Relaxed structures: Ge0.875Sn0.125/Si0.15625Ge0.71875Sn0.125 on Ge0.9Sn0.1(001)

Each layer is strained to the substrate's lattice, and an alloy is one quasirandom cell.

Bulk Si0.15625Ge0.71875Sn0.125, strained in its (001) plane (23 Ge, 5 Si and 4 Sn atoms), relaxed in r2SCAN+rVV10:
32
Lattice="8.1162 0 0 0 8.1162 0 0 0 11.432" pbc="T T T"
Si 4.121 0.009 0.732
Ge 4.086 4.053 0.701
Ge 8.086 4.09 0.794
Sn 8.074 8.068 0.824
Ge 2.052 3.966 2.114
Si 5.957 0.003 2.238
Ge 2.177 0.106 2.155
Ge 6.059 4.057 2.194
Si 2.062 2.037 3.576
Ge 6.055 2.008 3.573
Sn 2.06 6.087 3.613
Ge 6.037 6.111 3.602
Ge 0.008 2.02 4.94
Ge 4.049 2.015 4.994
Ge 4.142 6.111 5.114
Ge 8.018 6.098 5.06
Si 4.08 0.018 6.403
Ge 8.088 0.031 6.427
Ge 4.086 4.045 6.391
Ge 8.082 4.029 6.421
Ge 2.076 0.057 7.743
Ge 2.067 3.997 7.75
Ge 6.035 0.002 7.836
Ge 6.04 4.055 7.846
Ge 2.156 2.028 9.18
Ge 5.978 2.031 9.189
Sn 2.075 6.083 9.305
Ge 6.03 6.079 9.305
Sn 8.113 2.096 10.601
Ge 4.089 1.999 10.718
Ge 8.025 6.001 10.734
Si 4.145 6.12 10.837

A superlattice of the two layers (77 Ge, 8 Si and 11 Sn atoms), relaxed in r2SCAN:
96
Lattice="8.1162 0 0 0 8.1162 0 0 0 34.509" pbc="T T T"
Ge 8.079 4.066 0.677
Ge 8.098 8.111 0.72
Ge 4.073 0.037 0.784
Ge 4.091 4.026 0.805
Ge 1.992 4.084 2.085
Ge 2.006 8.093 2.139
Ge 6.11 0.026 2.186
Ge 6.124 4.032 2.194
Ge 1.93 2.057 3.45
Ge 6.191 2.027 3.603
Ge 2.03 6.058 3.563
Ge 6.088 6.088 3.596
Ge 0.066 2.047 5.013
Sn 4 2.047 5
Ge 0.021 6.07 4.982
Ge 4.039 6.059 5.028
Ge 0.031 4.075 6.446
Ge 0.11 8.102 6.357
Ge 3.936 8.036 6.468
Ge 4.043 4.124 6.557
Sn 6.119 0.055 7.854
Ge 6.129 4.029 7.872
Ge 1.984 8.077 7.938
Ge 2.002 4.096 7.954
Ge 1.946 2.026 9.308
Ge 6.192 2.127 9.384
Ge 2.007 6.09 9.427
Sn 6.099 6.018 9.517
Sn 4.048 2.039 10.851
Ge 0.033 2.057 10.864
Ge 0.115 6.074 10.957
Ge 3.939 6.085 10.952
Ge 0.029 0.002 12.299
Ge 0.059 4.068 12.348
Ge 4.009 4.13 12.391
Ge 4.037 8.051 12.402
Ge 6.09 4.112 13.705
Ge 6.124 8.071 13.733
Ge 2.035 4.066 13.823
Ge 1.999 8.114 13.793
Ge 6.145 2.049 15.032
Ge 1.975 2.03 15.175
Ge 2.032 6.091 15.238
Ge 6.094 6.075 15.222
Ge 8.066 2.107 16.519
Ge 0.005 6.002 16.614
Sn 4.115 1.99 16.651
Ge 4.061 6.122 16.696
Ge 8.096 4.02 18.048
Sn 8.073 0.029 18.072
Ge 4.072 4.122 18.132
Si 4.111 8.043 18.178
Ge 2.126 0.11 19.517
Ge 2.012 3.945 19.473
Ge 6.097 4.074 19.53
Si 5.999 8.086 19.588
Si 2.053 2.031 20.949
Ge 6.06 2.003 20.904
Sn 2.004 6.079 20.961
Ge 6.094 6.102 20.972
Ge 4.056 2.013 22.345
Ge 8.115 2.017 22.305
Ge 4.135 6.105 22.424
Ge 8.022 6.091 22.475
Si 4.081 0.006 23.746
Ge 4.086 4.051 23.742
Ge 8.086 0.037 23.808
Ge 8.08 4.014 23.806
Ge 2.084 0.056 25.107
Ge 2.073 3.994 25.122
Ge 6.033 4.054 25.22
Ge 6.026 8.114 25.203
Ge 2.159 2.023 26.552
Ge 5.971 2.027 26.563
Sn 2.074 6.085 26.68
Ge 6.027 6.08 26.682
Sn 8.113 2.084 27.978
Ge 4.085 1.997 28.095
Ge 8.022 6.009 28.118
Si 4.144 6.12 28.216
Si 4.119 0.012 29.542
Ge 4.085 4.049 29.509
Ge 8.083 4.087 29.602
Sn 8.073 8.067 29.663
Ge 2.052 3.97 30.924
Ge 2.191 0.102 30.986
Ge 6.054 4.049 31.007
Si 5.938 0.01 31.063
Si 2.062 2.046 32.391
Ge 6.048 2.011 32.416
Sn 2.086 6.079 32.446
Ge 6.011 6.108 32.407
Ge 0.024 2.014 33.768
Ge 4.028 2.052 33.837
Ge 8.003 6.106 33.822
Ge 4.157 6.072 33.984
